Relaxed crystal structures

K3WO3F3 (R3), relaxed in r2SCAN+rVV10:
{"group": "R3", "cell": {"a": 6.204, "c": 15.003}, "sites": [["K", "3a", 0, 0, 0], ["K", "3a", 0, 0, 0.2391], ["K", "3a", 0, 0, 0.5019], ["W", "3a", 0, 0, 0.7496], ["O", "9b", 0.049, 0.4497, 0.4679], ["F", "9b", 0.1234, 0.7184, 0.3192]]}

K2WO4 (C2/m), relaxed in r2SCAN+rVV10:
{"group": "C2/m", "cell": {"a": 12.29, "b": 6.005, "c": 7.434, "beta": 115.11}, "sites": [["W", "4i", 0.1736, 0, 0.2247], ["K", "4i", 0.5073, 0, 0.2353], ["K", "4i", 0.1567, 0, 0.7461], ["O", "4i", 0.3303, 0, 0.3864], ["O", "4i", 0.0824, 0, 0.3577], ["O", "8j", 0.1418, 0.2412, 0.0722]]}

K2PbW2O8 (R-3m), relaxed in r2SCAN+rVV10:
{"group": "R-3m", "cell": {"a": 5.952, "c": 20.835}, "sites": [["Pb", "3a", 0, 0, 0], ["K", "6c", 0, 0, 0.1923], ["W", "6c", 0, 0, 0.3991], ["O", "6c", 0, 0, 0.3146], ["O", "18h", 0.1642, 0.8358, 0.5737]]}

K2WS4 (Pnma), relaxed in r2SCAN+rVV10:
{"group": "Pnma", "cell": {"a": 9.308, "b": 6.843, "c": 12.121}, "sites": [["W", "4c", 0.2476, 0.25, 0.4337], ["K", "4c", 0.6593, 0.25, 0.3857], ["K", "4c", 0.9526, 0.25, 0.6633], ["S", "4c", 0.0169, 0.25, 0.3915], ["S", "4c", 0.2799, 0.25, 0.6127], ["S", "8d", 0.352, 0.993, 0.3636]]}

KTlWO4 (C2/m), relaxed in r2SCAN+rVV10:
{"group": "C2/m", "cell": {"a": 12.994, "b": 5.965, "c": 7.897, "beta": 122.64}, "sites": [["W", "4i", 0.1988, 0, 0.2429], ["K", "4i", 0.5215, 0, 0.2356], ["Tl", "4i", 0.1509, 0, 0.7449], ["O", "4i", 0.3602, 0, 0.3636], ["O", "4i", 0.1562, 0, 0.423], ["O", "8j", 0.1432, 0.2464, 0.0912]]}

RbKWO4 (C2/m), relaxed in r2SCAN+rVV10:
{"group": "C2/m", "cell": {"a": 12.652, "b": 6.049, "c": 7.87, "beta": 119.55}, "sites": [["W", "4i", 0.1838, 0, 0.2234], ["K", "4i", 0.5193, 0, 0.2352], ["Rb", "4i", 0.1426, 0, 0.7416], ["O", "4i", 0.3456, 0, 0.3691], ["O", "4i", 0.1112, 0, 0.3684], ["O", "8j", 0.1403, 0.2397, 0.0731]]}

KTlWO4 (P-1), relaxed in r2SCAN+rVV10:
{"group": "P-1", "cell": {"a": 6.925, "b": 7.295, "c": 7.903, "alpha": 118.07, "beta": 121.38, "gamma": 49.99}, "sites": [["W", "2i", 0.2076, 0.1937, 0.2444], ["K", "2i", 0.5457, 0.4996, 0.2363], ["Tl", "2i", 0.131, 0.1637, 0.741], ["O", "2i", 0.4198, 0.31, 0.3703], ["O", "2i", 0.131, 0.1856, 0.423], ["O", "2i", 0.9059, 0.3982, 0.0864], ["O", "2i", 0.3758, 0.897, 0.0972]]}

KInWO4 (C2/m), relaxed in r2SCAN+rVV10:
{"group": "C2/m", "cell": {"a": 13.44, "b": 5.942, "c": 8.045, "beta": 123.85}, "sites": [["K", "4i", 0.0003, 0, 0.2244], ["In", "4i", 0.3117, 0, 0.2356], ["W", "4i", 0.2992, 0, 0.7256], ["O", "4i", 0.1444, 0, 0.6267], ["O", "4i", 0.3231, 0, 0.5281], ["O", "8j", 0.1412, 0.2482, 0.1298]]}

KTlWO4 (C2/c), relaxed in r2SCAN+rVV10:
{"group": "C2/c", "cell": {"a": 7.298, "b": 10.441, "c": 7.108, "beta": 113.56}, "sites": [["K", "4e", 0, 0.1476, 0.25], ["Tl", "4e", 0, 0.4841, 0.25], ["W", "4e", 0, 0.814, 0.25], ["O", "8f", 0.1147, 0.2845, 0.623], ["O", "8f", 0.1778, 0.0838, 0.934]]}

KTlWO4 (P-1), relaxed in r2SCAN:
{"group": "P-1", "cell": {"a": 7.118, "b": 7.387, "c": 7.969, "alpha": 118.42, "beta": 120.29, "gamma": 49.46}, "sites": [["W", "2i", 0.1967, 0.1986, 0.2449], ["K", "2i", 0.5362, 0.4975, 0.2335], ["Tl", "2i", 0.1511, 0.1626, 0.7447], ["O", "2i", 0.3905, 0.3242, 0.3688], ["O", "2i", 0.121, 0.1861, 0.4194], ["O", "2i", 0.9027, 0.3946, 0.0879], ["O", "2i", 0.3763, 0.9, 0.103]]}

KTlWO4 (Pnma), relaxed in r2SCAN+rVV10:
{"group": "Pnma", "cell": {"a": 7.881, "b": 6.067, "c": 10.724}, "sites": [["W", "4c", 0.2005, 0.25, 0.4245], ["Tl", "4c", 0.6635, 0.25, 0.4322], ["K", "4c", 0.9995, 0.25, 0.7231], ["O", "4c", -0.0256, 0.25, 0.4324], ["O", "4c", 0.285, 0.25, 0.5784], ["O", "8d", 0.2727, 0.008, 0.3472]]}

KTlWO4 (P212121), relaxed in r2SCAN+rVV10:
{"group": "P2_12_12_1", "cell": {"a": 7.834, "b": 6.157, "c": 10.658}, "sites": [["W", "4a", 0.2012, 0.2676, 0.6699], ["Tl", "4a", 0.6667, 0.29, 0.6683], ["K", "4a", 1.0054, 0.2254, 0.9726], ["O", "4a", 0.9797, 0.326, 0.6901], ["O", "4a", 0.2984, 0.2275, 0.8198], ["O", "4a", 0.2355, 0.0329, 0.5755], ["O", "4a", 0.2932, 0.4955, 0.594]]}
